Relaxed crystal structures

CaYO2(O2) (Cm), relaxed in r2SCAN+rVV10:
{"group": "Cm", "cell": {"a": 6.777, "b": 3.693, "c": 6.615, "beta": 96.26}, "sites": [["Ca", "2a", 0, 0, 0], ["Y", "2a", 0.3674, 0, 0.4073], ["O", "2a", 0.04, 0, 0.3736], ["O", "2a", 0.3332, 0, 0.0803], ["O", "2a", 0.5969, 0, 0.7348], ["O", "2a", 0.7753, 0, 0.6686]]}

LuWO4 (P2/c), relaxed in r2SCAN+rVV10:
{"group": "P2/c", "cell": {"a": 5.049, "b": 5.384, "c": 5.172, "beta": 97.15}, "sites": [["Lu", "2e", 0, 0.2375, 0.25], ["W", "2f", 0.5, 0.6981, 0.25], ["O", "4g", 0.2414, 0.082, 0.6061], ["O", "4g", 0.2637, 0.4345, 0.9885]]}

BaMnO4 (Pnma), relaxed in r2SCAN+rVV10:
{"group": "Pnma", "cell": {"a": 9.114, "b": 5.377, "c": 7.266}, "sites": [["Ba", "4c", 0.185, 0.25, 0.1527], ["Mn", "4c", 0.0544, 0.25, 0.6963], ["O", "4c", 0.1742, 0.25, 0.5301], ["O", "4c", 0.3839, 0.25, 0.87], ["O", "8d", 0.0826, 0.0038, 0.8254]]}
